Relaxed structures from a DFT study of interstitial H in amorphous In-Ga-Zn oxide (In:Ga:Zn = 3:2:1)

They can include metastable forms and reference structures, such as a clean host or a free molecule. Learned potentials proposed many of the starting structures, and made any amorphous part.

A periodic cell (Ga24HIn36O102Zn12, charge +1), relaxed in r2SCAN:
175
Lattice="12.9798 0 0 0 12.9798 0 0 0 12.9798" pbc="T T T"
H 7.859 0.273 0.003
O 2.339 3.317 0.044
O 1.847 6.698 0.12
O 3.641 11.218 0.118
O 4.503 4.981 0.288
Ga 10.109 1.073 0.534
In 8.092 3.435 0.488
In 8.218 7.593 0.518
O 0.492 9.238 0.561
O 8.198 0.851 0.708
In 10.949 5.128 0.677
In 4.576 2.942 0.768
O 4.257 8.558 0.837
Zn 4.041 0.003 1.074
Ga 0.911 3.747 1.138
O 8.924 5.459 1.071
O 12.053 6.86 1.2
O 11.188 12.775 1.207
O 10.012 2.766 1.284
In 9.87 10.827 1.328
In 0.27 0.415 1.542
Ga 5.715 5.793 1.512
Zn 2.852 7.465 1.595
Ga 4.602 10.149 1.653
O 9.387 8.696 1.845
O 0.83 11.425 1.872
O 0.038 2.377 2.03
O 6.742 4.15 2.017
O 2.429 0.518 2.086
O 5.471 1.481 2.143
O 5.307 11.846 2.058
In 7.012 0.058 2.55
O 1.527 4.876 2.509
O 4.261 6.326 2.616
O 6.948 6.816 2.612
In 0.06 9.47 2.635
O 8.427 11.526 2.678
O 3.988 3.477 2.754
O 11.45 4.794 2.84
O 3.171 10.372 2.948
O 11.177 10.444 2.887
In 0.033 6.272 3.038
O 1.539 7.859 2.984
In 11.296 2.765 3.166
O 5.791 9.556 3.151
In 8.204 5.214 3.256
Ga 3.191 4.995 3.36
In 3.39 1.645 3.532
Zn 6.141 2.87 3.547
Ga 10.091 8.19 3.518
Ga 1.78 11.84 3.491
O 10.424 0.909 3.811
O 0.178 0.078 3.912
In 5.605 7.637 3.95
O 11.918 7.987 3.859
In 7.588 10.196 4.093
O 7.504 1.394 4.17
In 4.623 11.33 4.182
In 11.31 11.999 4.195
O 9.505 6.518 4.252
O 9.368 3.636 4.379
O 0.892 10.428 4.401
In 2.46 9.029 4.639
O 3.056 12.742 4.592
O 6.505 11.927 4.705
Ga 9.162 1.774 4.798
Zn 10.901 5.211 4.846
O 9.2 9.181 4.814
O 6.674 4.372 4.851
O 3.871 7.551 4.938
O 4.903 1.886 4.99
O 1.949 2.392 4.977
Ga 0.444 1.365 5.204
O 3.192 4.854 5.209
O 12.887 5.628 5.169
O 12.162 2.704 5.279
O 6.596 8.507 5.632
Zn 12.649 7.575 5.716
O 3.924 10.245 5.788
In 6.382 0.578 6.026
In 1.205 4.166 6.019
Zn 8.461 7.814 6.092
In 5.015 3.702 6.159
O 1.463 8.016 6.244
O 11.124 11.497 6.183
Zn 3.06 1.078 6.303
In 8.279 4.151 6.372
O 9.467 1.867 6.615
In 3.38 6.588 6.65
O 1.031 0.587 6.824
O 10.438 4.745 6.775
O 11.076 7.764 6.833
O 6.72 2.436 6.936
O 7.899 6.144 6.902
O 4.521 12.977 7.207
Ga 5.788 8.725 7.284
Ga 4.262 11.15 7.333
O 7.849 12.555 7.262
O 3.63 2.695 7.392
In 11.281 2.85 7.392
In 12.576 12.198 7.533
O 5.037 5.291 7.62
Zn 1.515 9.295 7.631
In 10.652 9.75 7.579
O 2.042 5.379 7.655
O 8.577 9.288 7.652
O 0.384 3.13 7.79
Ga 10.837 6.24 7.845
O 4.05 8.215 7.798
Ga 9.518 0.283 7.903
O 5.934 10.494 7.852
O 12.761 10.196 8.127
O 11.356 0.822 8.222
Ga 7.805 10.952 8.243
Ga 6.688 5.896 8.325
O 2.733 10.707 8.268
O 7.936 4.022 8.525
Ga 7.242 2.313 8.713
O 6.494 7.745 8.686
O 9.781 11.525 8.677
Ga 0.891 1.678 8.81
Zn 4.267 1.089 8.877
In 3.058 4.006 8.928
O 12.173 5.788 8.994
Zn 0.975 6.381 9.036
O 9.632 6.65 9.208
O 8.68 1.266 9.305
O 1.541 8.185 9.323
O 0.75 12.785 9.347
O 10.733 3.384 9.514
O 2.591 1.929 9.593
O 5.856 1.723 9.694
In 8.253 8.279 9.652
O 10.706 9.025 9.725
Ga 2.201 11.685 9.714
In 3.565 8.424 9.813
O 7.832 10.341 10.09
In 9.065 4.859 10.182
O 7.146 5.788 10.197
In 12.829 9.506 10.214
O 1.459 4.915 10.339
O 3.739 12.486 10.268
Ga 9.8 2.098 10.486
O 0.167 2.126 10.579
In 12.413 4.27 10.646
Zn 10.022 10.818 10.593
O 4.085 4.177 10.668
Ga 10.716 7.313 10.791
O 1.681 10.412 10.926
O 4.779 9.631 10.981
In 12.377 0.15 11.075
O 11.87 11.168 11.13
O 4.264 6.999 11.2
O 12.46 7.729 11.292
Zn 5.851 1.285 11.533
O 8.819 3.269 11.512
In 5.759 5.058 11.475
O 10.718 5.506 11.476
Ga 4.597 11.4 11.487
O 9.094 7.85 11.593
O 10.571 1.002 11.706
In 2.216 1.728 11.653
In 2.79 5.326 11.931
Ga 7.414 10.728 11.871
O 6.238 12.198 11.882
Ga 5.28 8.221 12.301
O 6.29 3.06 12.417
O 9.129 11.148 12.41
O 1.016 0.114 12.477
O 4.108 1.245 12.514
O 12.659 4.24 12.843
O 6.808 9.268 12.813
O 6.406 6.653 12.918
Ga 0.227 7.528 12.943
In 1.554 10.918 12.942

A periodic cell (Ga24HIn36O102Zn12, charge +1), relaxed in HSE06:
175
Lattice="12.9798 0 0 0 12.9798 0 0 0 12.9798" pbc="T T T"
H 7.884 0.182 0.006
O 2.319 3.327 0.033
O 1.858 6.718 0.088
O 3.634 11.23 0.13
O 4.508 4.972 0.289
Ga 10.089 1.063 0.522
In 8.105 3.476 0.478
In 8.232 7.593 0.476
O 0.505 9.249 0.573
O 8.194 0.791 0.693
In 10.956 5.154 0.675
In 4.605 2.946 0.782
O 4.261 8.576 0.85
Zn 4.034 0.013 1.093
Ga 0.891 3.743 1.136
O 8.935 5.468 1.061
O 12.077 6.857 1.19
O 11.187 12.782 1.187
O 9.972 2.741 1.289
In 9.853 10.827 1.335
In 0.26 0.411 1.55
Ga 5.716 5.791 1.528
Zn 2.849 7.462 1.591
Ga 4.584 10.161 1.676
O 9.397 8.68 1.811
O 0.837 11.436 1.869
O 0.02 2.367 2.016
O 6.754 4.151 2.022
O 2.426 0.529 2.107
O 5.487 1.483 2.145
O 5.298 11.848 2.081
In 7.009 0.055 2.539
O 1.526 4.882 2.491
O 4.246 6.317 2.613
In 0.052 9.477 2.635
O 3.975 3.462 2.748
O 6.92 6.79 2.665
O 8.393 11.508 2.661
O 11.479 4.774 2.814
O 11.181 10.471 2.873
In 0.037 6.275 3.029
O 1.529 7.867 2.982
O 3.169 10.381 2.968
In 11.281 2.754 3.148
O 5.779 9.555 3.165
In 8.189 5.205 3.273
Ga 3.184 4.983 3.354
In 3.381 1.651 3.55
Ga 10.073 8.159 3.492
Ga 1.782 11.848 3.491
Zn 6.158 2.848 3.558
O 10.435 0.896 3.828
O 11.905 7.987 3.834
O 0.182 0.082 3.916
In 5.583 7.646 3.962
In 7.568 10.202 4.08
O 7.512 1.36 4.175
O 9.525 6.486 4.212
In 4.612 11.332 4.201
In 11.336 11.993 4.204
O 9.38 3.622 4.357
O 0.889 10.429 4.381
In 2.444 9.03 4.646
O 3.058 12.747 4.591
O 6.489 11.909 4.728
Ga 9.165 1.77 4.792
Zn 10.915 5.188 4.827
O 9.152 9.146 4.763
O 6.707 4.329 4.871
O 3.851 7.552 4.939
O 4.901 1.889 4.994
O 1.945 2.398 4.99
Ga 0.439 1.372 5.207
O 3.193 4.85 5.204
O 12.903 5.625 5.154
O 12.15 2.698 5.267
Zn 12.648 7.58 5.696
O 6.568 8.485 5.651
O 3.9 10.254 5.795
In 6.378 0.571 6.027
In 1.221 4.178 6.018
Zn 8.437 7.824 6.094
In 5.03 3.685 6.178
O 1.454 8.038 6.25
O 11.167 11.459 6.174
Zn 3.049 1.074 6.317
In 8.302 4.137 6.378
O 9.447 1.903 6.608
In 3.408 6.578 6.649
O 1.021 0.575 6.811
O 10.461 4.746 6.77
O 11.096 7.774 6.843
O 7.926 6.129 6.894
O 6.699 2.41 6.955
O 4.516 12.973 7.216
Ga 5.795 8.719 7.31
Ga 4.26 11.147 7.34
O 7.85 12.563 7.259
O 3.636 2.7 7.415
In 11.286 2.851 7.373
In 12.573 12.206 7.537
O 5.07 5.306 7.574
O 8.596 9.306 7.632
In 10.67 9.755 7.585
O 2.063 5.383 7.656
Zn 1.514 9.292 7.661
O 0.39 3.118 7.771
Ga 10.848 6.243 7.839
O 4.071 8.187 7.824
O 5.936 10.491 7.85
Ga 9.508 0.298 7.905
O 11.343 0.828 8.168
O 12.764 10.214 8.154
Ga 7.814 10.958 8.227
Ga 6.71 5.893 8.313
O 2.739 10.711 8.288
O 7.953 4.007 8.51
Ga 7.242 2.311 8.718
O 6.544 7.74 8.685
O 9.78 11.535 8.658
Ga 0.882 1.692 8.832
Zn 4.275 1.098 8.889
In 3.032 3.998 8.94
O 12.173 5.812 9.008
Zn 0.983 6.384 9.042
O 9.636 6.643 9.198
O 8.688 1.276 9.309
O 0.742 12.803 9.345
O 1.557 8.188 9.351
O 10.745 3.388 9.509
O 2.583 1.939 9.616
In 8.296 8.301 9.627
O 5.867 1.721 9.711
O 10.695 9.029 9.714
Ga 2.188 11.695 9.717
In 3.575 8.402 9.825
O 7.843 10.346 10.074
In 9.065 4.861 10.168
O 7.135 5.738 10.183
In 12.813 9.533 10.226
O 1.45 4.911 10.347
O 3.717 12.494 10.291
Ga 9.807 2.114 10.485
O 0.157 2.13 10.583
O 4.08 4.223 10.65
Zn 10.012 10.839 10.582
In 12.406 4.276 10.65
Ga 10.725 7.306 10.775
O 1.638 10.453 10.942
O 4.744 9.633 10.994
In 12.384 0.163 11.097
O 11.852 11.198 11.104
O 4.286 7.004 11.215
O 12.444 7.772 11.304
O 8.831 3.288 11.507
In 5.748 5.076 11.481
O 10.722 5.51 11.467
Ga 4.582 11.401 11.494
Zn 5.863 1.292 11.552
O 9.095 7.835 11.563
O 10.575 1.015 11.699
In 2.221 1.728 11.671
In 2.784 5.309 11.942
Ga 7.41 10.718 11.853
O 6.23 12.177 11.876
Ga 5.276 8.228 12.315
O 6.306 3.079 12.428
O 9.117 11.13 12.417
O 1.015 0.133 12.488
O 4.111 1.268 12.535
O 12.639 4.236 12.843
O 6.821 9.246 12.775
O 6.411 6.649 12.945
Ga 0.239 7.548 12.938
In 1.559 10.927 12.954

A periodic cell (Ga24HIn36O102Zn12, charge -1), relaxed in r2SCAN:
175
Lattice="12.9798 0 0 0 12.9798 0 0 0 12.9798" pbc="T T T"
O 2.377 3.287 0.007
O 1.887 6.794 0.049
O 3.566 11.194 0.166
O 4.495 4.988 0.31
In 8.322 7.532 0.412
In 8.105 3.331 0.589
O 0.437 9.274 0.607
Ga 10.121 1.114 0.739
In 4.543 2.923 0.74
In 10.988 5.036 0.676
O 4.316 8.556 0.825
Zn 4.058 0.011 1.044
O 8.284 1.183 1.018
Ga 0.972 3.7 1.147
O 8.972 5.469 1.089
O 12.105 6.789 1.201
O 10.253 2.915 1.292
In 9.848 10.79 1.328
O 11.227 12.793 1.363
Ga 5.744 5.784 1.522
In 0.322 0.46 1.565
Zn 2.888 7.47 1.567
Ga 4.583 10.147 1.665
O 9.41 8.667 1.811
O 2.459 0.792 1.853
O 0.887 11.469 1.943
O 5.421 1.486 2.141
O 0.092 2.407 2.131
O 6.772 4.169 2.051
O 5.317 11.852 2.051
In 7.071 0.139 2.392
O 1.602 4.904 2.445
O 4.287 6.371 2.613
O 6.964 6.812 2.635
In 0.06 9.451 2.669
O 8.434 11.547 2.697
O 4.061 3.521 2.779
O 11.469 4.851 2.936
O 11.168 10.411 2.888
In 0.09 6.253 3.048
O 1.576 7.851 2.973
O 3.169 10.326 2.967
In 11.319 2.816 3.228
In 8.275 5.252 3.203
O 5.799 9.567 3.15
Ga 3.232 5.033 3.349
In 3.35 1.678 3.474
Zn 6.104 2.886 3.532
Ga 10.113 8.224 3.5
Ga 1.686 11.767 3.626
O 10.355 0.955 3.792
O 11.938 7.964 3.859
O 0.15 0.05 3.968
In 5.651 7.65 3.964
In 7.572 10.232 4.119
In 4.611 11.369 4.145
In 11.209 12.051 4.108
O 7.419 1.365 4.184
O 9.317 3.66 4.329
O 9.503 6.572 4.276
O 0.868 10.339 4.468
O 3.005 12.76 4.476
In 2.503 8.991 4.639
Ga 9.081 1.811 4.763
O 9.214 9.224 4.785
O 6.459 11.86 4.827
O 1.889 2.431 4.867
O 6.628 4.333 4.873
Zn 10.962 5.301 4.856
O 4.782 1.835 5.035
O 3.939 7.566 4.981
Ga 0.426 1.393 5.21
O 3.229 4.927 5.192
O 0.019 5.619 5.197
O 12.088 2.659 5.304
Zn 12.688 7.553 5.734
O 6.627 8.54 5.65
O 3.853 10.324 5.762
In 6.345 0.571 6.017
Zn 8.506 7.8 6.03
In 1.365 4.153 6.093
O 11.141 11.47 6.103
In 4.986 3.727 6.153
Zn 3.107 1.151 6.289
In 8.292 4.185 6.314
O 1.501 8.012 6.254
O 9.37 1.98 6.578
O 10.474 4.821 6.714
In 3.446 6.61 6.695
O 1.08 0.611 6.809
O 7.872 6.166 6.849
O 11.045 7.785 6.755
O 6.555 2.401 6.956
O 3.324 2.932 7.196
O 4.465 0.006 7.271
Ga 4.262 11.13 7.332
O 7.841 12.607 7.28
In 11.264 2.898 7.404
Ga 5.906 8.713 7.351
In 10.648 9.777 7.508
In 12.582 12.206 7.455
Zn 1.522 9.294 7.633
O 8.567 9.321 7.625
O 5.062 5.29 7.666
O 2.067 5.47 7.721
O 0.408 3.15 7.785
Ga 10.803 6.287 7.826
O 4.134 8.248 7.812
Ga 9.519 0.354 7.883
O 5.945 10.508 7.872
O 11.357 0.828 8.049
O 12.771 10.211 8.087
Ga 7.834 10.987 8.238
O 2.733 10.699 8.28
O 7.884 4.037 8.425
Ga 6.765 5.846 8.368
O 9.781 11.577 8.646
Ga 0.948 1.668 8.749
Ga 7.193 2.326 8.663
O 6.571 7.712 8.753
In 3.069 4.018 8.949
Zn 4.322 0.886 9.054
O 12.08 6.209 9.14
Zn 0.969 6.397 9.082
O 8.747 1.443 9.208
O 9.548 6.559 9.161
O 1.567 8.209 9.334
O 0.712 12.788 9.305
O 10.856 3.581 9.36
O 2.659 1.891 9.54
O 10.695 9.012 9.618
O 5.872 1.714 9.738
In 8.36 8.286 9.661
Ga 2.122 11.657 9.703
In 3.587 8.366 9.816
In 9.169 4.648 10.114
O 7.88 10.365 10.086
O 7.217 5.649 10.228
In 12.782 9.523 10.181
O 1.424 4.901 10.345
O 3.652 12.428 10.333
O 0.235 2.097 10.55
Ga 10.841 7.151 10.64
Zn 10.005 10.791 10.56
O 4.078 4.171 10.688
In 12.401 4.168 10.667
O 1.612 10.42 10.947
In 12.285 0.229 11.045
Ga 8.964 1.503 11.025
O 4.748 9.578 10.998
O 11.832 11.221 11.056
O 4.309 6.952 11.193
O 12.439 7.823 11.341
In 5.8 4.993 11.5
O 10.765 5.423 11.488
O 9.248 7.807 11.538
Ga 4.514 11.315 11.531
H 7.771 0.625 11.552
Zn 6.052 1.212 11.614
In 2.263 1.658 11.632
O 8.825 3.24 11.595
O 10.523 0.998 11.859
In 2.79 5.322 11.939
Ga 7.417 10.722 11.877
O 6.134 12.051 11.939
Ga 5.332 8.168 12.293
O 4.179 1.213 12.443
O 9.146 11.087 12.412
O 0.949 0.106 12.457
O 6.282 3.068 12.463
O 6.896 9.169 12.717
O 12.743 4.206 12.851
O 6.449 6.606 12.927
Ga 0.221 7.554 12.957
In 1.479 10.952 12.954

A periodic cell (Ga24HIn36O102Zn12, charge -1), relaxed in HSE06:
175
Lattice="12.9798 0 0 0 12.9798 0 0 0 12.9798" pbc="T T T"
O 2.357 3.29 0.004
O 1.869 6.772 0.048
O 3.569 11.214 0.168
O 4.483 4.99 0.294
In 8.325 7.525 0.368
In 8.091 3.351 0.563
O 0.46 9.275 0.616
Ga 10.128 1.148 0.73
In 4.561 2.941 0.745
In 10.975 5.041 0.689
O 4.304 8.575 0.838
O 8.289 1.216 1.003
Zn 4.064 0.021 1.067
O 8.959 5.468 1.085
Ga 0.972 3.707 1.17
O 12.1 6.786 1.183
O 10.254 2.93 1.304
In 9.835 10.795 1.32
O 11.246 12.842 1.342
Ga 5.728 5.786 1.524
In 0.328 0.464 1.585
Zn 2.878 7.46 1.568
Ga 4.559 10.164 1.68
O 9.404 8.665 1.77
O 2.463 0.782 1.896
O 0.894 11.479 1.938
O 6.758 4.157 2.035
O 5.432 1.494 2.126
O 5.313 11.851 2.085
O 0.119 2.404 2.16
In 7.069 0.157 2.342
O 1.588 4.903 2.482
O 4.259 6.349 2.613
O 8.382 11.544 2.627
O 6.914 6.782 2.683
In 0.045 9.47 2.662
O 4.032 3.506 2.767
O 11.499 4.841 2.92
O 11.171 10.472 2.859
In 0.08 6.279 3.025
O 1.553 7.868 2.97
O 3.163 10.336 2.992
In 11.341 2.817 3.226
In 8.232 5.23 3.209
O 5.772 9.552 3.166
Ga 3.228 5.014 3.379
In 3.361 1.678 3.498
Zn 6.12 2.859 3.545
Ga 10.07 8.186 3.458
Ga 1.719 11.761 3.611
O 10.426 0.96 3.842
O 11.903 7.987 3.816
O 0.189 0.062 3.989
In 5.612 7.647 3.99
In 7.553 10.244 4.049
In 11.277 12.051 4.137
O 7.456 1.315 4.167
O 9.498 6.54 4.213
In 4.611 11.346 4.179
O 9.334 3.642 4.324
O 0.862 10.347 4.442
O 3.029 12.755 4.48
In 2.472 8.98 4.661
O 9.148 9.199 4.709
Ga 9.1 1.796 4.761
Zn 10.944 5.305 4.824
O 6.672 4.312 4.867
O 6.454 11.812 4.867
O 4.829 1.853 5.014
O 1.961 2.402 4.994
O 3.878 7.518 4.97
O 3.208 4.853 5.227
O 12.967 5.675 5.167
Ga 0.461 1.381 5.252
O 12.194 2.727 5.31
Zn 12.642 7.616 5.707
O 6.58 8.484 5.678
O 3.832 10.3 5.778
In 6.366 0.545 6.009
In 1.243 4.199 6.022
Zn 8.482 7.842 6.036
O 11.177 11.451 6.109
In 5.048 3.69 6.192
Zn 3.124 1.143 6.297
In 8.328 4.186 6.301
O 1.449 8.039 6.26
O 9.436 1.96 6.567
O 10.507 4.82 6.699
In 3.496 6.552 6.705
O 10.989 7.811 6.725
O 1.067 0.576 6.842
O 7.958 6.163 6.846
O 6.655 2.374 6.909
O 4.493 12.959 7.235
Ga 4.264 11.12 7.341
O 7.859 12.611 7.289
O 3.639 2.741 7.434
In 11.289 2.913 7.408
Ga 5.892 8.694 7.376
O 5.151 5.34 7.548
In 10.654 9.785 7.532
In 12.575 12.189 7.489
O 8.579 9.35 7.608
O 2.062 5.424 7.686
Zn 1.529 9.28 7.671
O 0.466 3.137 7.786
Ga 10.763 6.309 7.799
O 4.134 8.197 7.839
Ga 9.543 0.366 7.885
O 5.941 10.488 7.877
O 11.393 0.85 8.043
O 12.766 10.204 8.119
Ga 7.829 10.993 8.225
Ga 6.819 5.854 8.34
O 2.744 10.695 8.302
O 7.919 4.029 8.395
Ga 7.222 2.324 8.641
O 9.814 11.595 8.638
Ga 0.868 1.63 8.791
O 6.62 7.708 8.752
Zn 4.284 1.072 8.925
In 2.915 3.955 8.966
O 12.054 6.321 9.096
Zn 0.947 6.389 9.062
O 8.771 1.451 9.209
O 9.531 6.552 9.159
O 10.885 3.637 9.336
O 0.688 12.763 9.337
O 1.582 8.19 9.362
O 2.565 1.884 9.611
In 8.392 8.309 9.649
O 10.676 9.025 9.616
O 5.888 1.723 9.697
Ga 2.139 11.672 9.716
In 3.587 8.363 9.831
In 9.171 4.647 10.105
O 7.891 10.38 10.07
O 7.198 5.59 10.204
In 12.775 9.537 10.199
O 3.65 12.472 10.328
O 1.36 4.896 10.35
O 0.159 2.07 10.572
O 4.031 4.248 10.627
Ga 10.859 7.137 10.61
Zn 10 10.802 10.558
In 12.377 4.121 10.729
Ga 8.95 1.504 11.028
O 4.712 9.597 11.009
O 1.593 10.444 10.958
In 12.275 0.203 11.1
O 11.821 11.212 11.083
O 4.314 6.973 11.212
O 12.424 7.851 11.349
H 7.748 0.632 11.547
In 5.759 5.023 11.476
O 10.78 5.418 11.483
O 9.252 7.782 11.512
Ga 4.504 11.346 11.515
Zn 6.017 1.243 11.571
O 8.844 3.244 11.59
In 2.26 1.63 11.676
O 10.504 0.992 11.855
In 2.768 5.314 11.932
Ga 7.409 10.725 11.861
O 6.131 12.048 11.936
Ga 5.32 8.188 12.307
O 6.272 3.103 12.436
O 9.134 11.076 12.413
O 0.951 0.111 12.482
O 4.178 1.236 12.469
O 6.902 9.157 12.677
O 12.72 4.184 12.887
O 6.441 6.612 12.942
Ga 0.217 7.565 12.953
In 1.494 10.95 12.962

A periodic cell (Ga24HIn36O102Zn12, charge +1), relaxed in r2SCAN:
175
Lattice="12.9798 0 0 0 12.9798 0 0 0 12.9798" pbc="T T T"
O 2.345 3.296 0.034
O 1.856 6.725 0.108
O 3.611 11.211 0.146
O 4.502 4.98 0.292
In 8.064 3.258 0.533
In 8.255 7.545 0.505
Ga 10.102 1.135 0.627
O 0.46 9.235 0.585
In 10.935 5.065 0.694
O 8.238 0.999 0.754
In 4.538 2.934 0.756
O 4.281 8.565 0.847
Zn 4.054 0 1.098
Ga 0.928 3.744 1.134
O 8.927 5.477 1.089
O 12.049 6.821 1.194
O 11.159 12.764 1.243
O 10.146 2.876 1.289
In 9.866 10.842 1.446
Ga 5.732 5.773 1.514
In 0.263 0.421 1.566
Zn 2.868 7.464 1.595
Ga 4.628 10.153 1.668
O 9.401 8.727 1.825
O 0.807 11.426 1.899
O 6.755 4.129 2.022
O 5.365 11.849 2.044
O 2.426 0.491 2.111
O 5.427 1.485 2.133
O 0.069 2.386 2.061
In 7.084 0.141 2.369
O 1.539 4.887 2.497
O 4.274 6.326 2.614
O 6.957 6.806 2.611
In 0.083 9.469 2.67
O 3.977 3.483 2.756
O 8.436 11.57 2.756
O 11.445 4.831 2.9
O 3.194 10.397 2.949
In 0.044 6.276 3.034
O 1.561 7.862 2.994
O 11.196 10.428 2.952
In 11.336 2.803 3.214
In 8.233 5.212 3.23
O 5.811 9.562 3.157
Ga 3.195 5.007 3.366
In 3.383 1.655 3.539
Zn 6.127 2.871 3.549
Ga 10.104 8.224 3.521
Ga 1.797 11.853 3.499
O 10.426 0.946 3.807
O 0.185 0.092 3.934
In 5.62 7.639 3.942
O 11.927 7.983 3.862
O 7.477 1.367 4.141
In 7.576 10.231 4.152
In 4.641 11.365 4.178
In 11.307 12.045 4.184
O 9.479 6.561 4.273
O 9.353 3.649 4.373
O 0.929 10.434 4.418
O 3.063 12.757 4.611
In 2.496 9.042 4.651
Ga 9.125 1.79 4.764
O 9.212 9.205 4.823
O 6.482 11.869 4.848
O 6.667 4.365 4.862
Zn 10.896 5.262 4.863
O 3.892 7.552 4.94
O 4.891 1.9 5.001
O 1.955 2.397 4.999
Ga 0.456 1.367 5.235
O 3.19 4.864 5.215
O 12.905 5.633 5.18
O 12.175 2.709 5.303
O 6.613 8.498 5.636
Zn 12.684 7.564 5.718
O 3.941 10.261 5.79
In 6.365 0.6 6.017
In 1.212 4.174 6.038
Zn 8.469 7.759 6.029
O 11.161 11.462 6.141
In 5.015 3.719 6.172
O 1.486 8.023 6.25
Zn 3.076 1.094 6.321
In 8.265 4.137 6.383
O 9.441 1.902 6.589
In 3.391 6.592 6.654
O 10.439 4.754 6.775
O 11.082 7.737 6.803
O 1.03 0.593 6.861
O 7.904 6.135 6.922
O 6.702 2.439 6.959
O 4.512 0.004 7.242
Ga 5.818 8.724 7.291
Ga 4.273 11.155 7.339
O 7.829 12.599 7.27
O 3.628 2.715 7.403
In 11.275 2.869 7.394
In 10.657 9.73 7.469
In 12.548 12.198 7.527
O 5.045 5.313 7.625
Zn 1.518 9.297 7.641
O 8.571 9.293 7.631
O 2.043 5.396 7.668
O 0.377 3.145 7.813
O 4.077 8.22 7.793
Ga 9.498 0.336 7.873
Ga 10.84 6.239 7.854
O 5.947 10.491 7.889
O 12.759 10.196 8.12
O 11.339 0.841 8.171
Ga 7.816 10.967 8.176
Ga 6.692 5.899 8.347
O 2.746 10.695 8.289
O 7.93 4.009 8.544
O 9.8 11.539 8.542
Ga 7.225 2.303 8.736
O 6.513 7.759 8.713
Ga 0.862 1.668 8.814
Zn 4.259 1.09 8.912
In 3.03 4.003 8.942
O 12.166 5.811 9.023
Zn 0.976 6.392 9.054
O 9.629 6.625 9.216
O 8.686 1.264 9.321
O 1.551 8.195 9.336
O 0.681 12.772 9.361
O 10.726 3.369 9.537
O 2.565 1.926 9.589
In 8.301 8.28 9.623
O 10.707 8.992 9.64
O 5.857 1.696 9.731
Ga 2.139 11.678 9.7
In 3.588 8.411 9.801
O 7.98 10.395 10.104
In 9.057 4.838 10.201
O 7.148 5.785 10.214
In 12.789 9.511 10.205
O 1.451 4.918 10.35
O 3.637 12.51 10.3
Zn 10.008 10.807 10.373
Ga 9.786 2.091 10.533
O 0.151 2.106 10.593
O 4.082 4.19 10.665
In 12.412 4.254 10.658
Ga 10.73 7.281 10.786
O 1.589 10.449 10.947
O 4.773 9.641 10.984
In 12.339 0.136 11.113
O 11.725 11.162 11.123
O 4.267 7 11.2
O 12.449 7.75 11.301
O 8.805 3.269 11.546
In 5.778 5.014 11.49
O 10.713 5.493 11.489
Ga 4.494 11.402 11.486
Zn 5.903 1.236 11.582
O 9.137 7.909 11.588
In 2.215 1.687 11.651
O 10.554 1.001 11.766
Ga 7.273 10.704 11.793
O 6.15 12.166 11.808
In 2.797 5.336 11.931
Ga 5.285 8.194 12.307
O 6.257 3.041 12.417
O 0.978 0.098 12.501
O 4.098 1.214 12.518
O 8.886 11.388 12.588
H 8.655 12.333 12.736
O 12.679 4.241 12.844
O 6.834 9.234 12.764
O 6.414 6.639 12.92
Ga 0.214 7.523 12.953
In 1.535 10.908 12.978
